Relaxed structures: Cu2PbS2Te

Hydrostatic pressure was applied to Cu2PbS2Te. The atoms and the lattice relaxed at each pressure.

Cu2PbS2Te (Imm2), relaxed in r2SCAN (VASP) (doubtful: it relaxed to a cell whose proportions differ from the given one's by over 8%):
{"group": "Imm2", "cell": {"a": 3.987, "b": 12.765, "c": 5.573}, "sites": [["Cu", "4d", 0, 0.309, 0.0078], ["Pb", "2a", 0, 0, 0.0967], ["S", "4d", 0, 0.1949, 0.3102], ["Te", "2b", 0, 0.5, 0.202]]}

Cu2PbS2Te (Imm2), at 0.5 GPa, relaxed in PBEsol (VASP):
{"group": "Imm2", "cell": {"a": 3.89, "b": 13.424, "c": 5.211}, "sites": [["Cu", "4d", 0, 0.312, 0.0135], ["Pb", "2a", 0, 0, 0.1201], ["S", "4d", 0, 0.196, 0.3103], ["Te", "2b", 0, 0.5, 0.167]]}

Cu2PbS2Te (Imm2), at 0.5 GPa, relaxed in r2SCAN (VASP) (doubtful: it relaxed to a cell whose proportions differ from the given one's by over 8%):
{"group": "Imm2", "cell": {"a": 3.978, "b": 12.707, "c": 5.563}, "sites": [["Cu", "4d", 0, 0.3093, 0.9924], ["Pb", "2a", 0, 0, 0.9031], ["S", "4d", 0, 0.1949, 0.69], ["Te", "2b", 0, 0.5, 0.7974]]}

Cu2PbS2Te (Imm2), at 1 GPa, relaxed in PBEsol (VASP):
{"group": "Imm2", "cell": {"a": 3.882, "b": 13.406, "c": 5.188}, "sites": [["Cu", "4d", 0, 0.3123, 0.9863], ["Pb", "2a", 0, 0, 0.8793], ["S", "4d", 0, 0.1958, 0.69], ["Te", "2b", 0, 0.5, 0.8333]]}

Cu2PbS2Te (Imm2), at 1 GPa, relaxed in r2SCAN (VASP) (doubtful: it relaxed to a cell whose proportions differ from the given one's by over 8%):
{"group": "Imm2", "cell": {"a": 3.97, "b": 12.658, "c": 5.55}, "sites": [["Cu", "4d", 0, 0.3096, 0.0073], ["Pb", "2a", 0, 0, 0.0974], ["S", "4d", 0, 0.1948, 0.3098], ["Te", "2b", 0, 0.5, 0.2032]]}

Cu2PbS2Te (Imm2), at 1.5 GPa, relaxed in PBEsol (VASP) (doubtful):
{"group": "Imm2", "cell": {"a": 3.874, "b": 13.409, "c": 5.157}, "sites": [["Cu", "4d", 0, 0.3127, 0.9859], ["Pb", "2a", 0, 0, 0.8782], ["S", "4d", 0, 0.1957, 0.6906], ["Te", "2b", 0, 0.5, 0.8341]]}

Cu2PbS2Te (Imm2), at 1.5 GPa, relaxed in r2SCAN (VASP) (doubtful: it relaxed to a cell whose proportions differ from the given one's by over 8%):
{"group": "Imm2", "cell": {"a": 3.961, "b": 12.608, "c": 5.541}, "sites": [["Cu", "4d", 0, 0.3098, 0.0071], ["Pb", "2a", 0, 0, 0.0975], ["S", "4d", 0, 0.1947, 0.3096], ["Te", "2b", 0, 0.5, 0.2038]]}
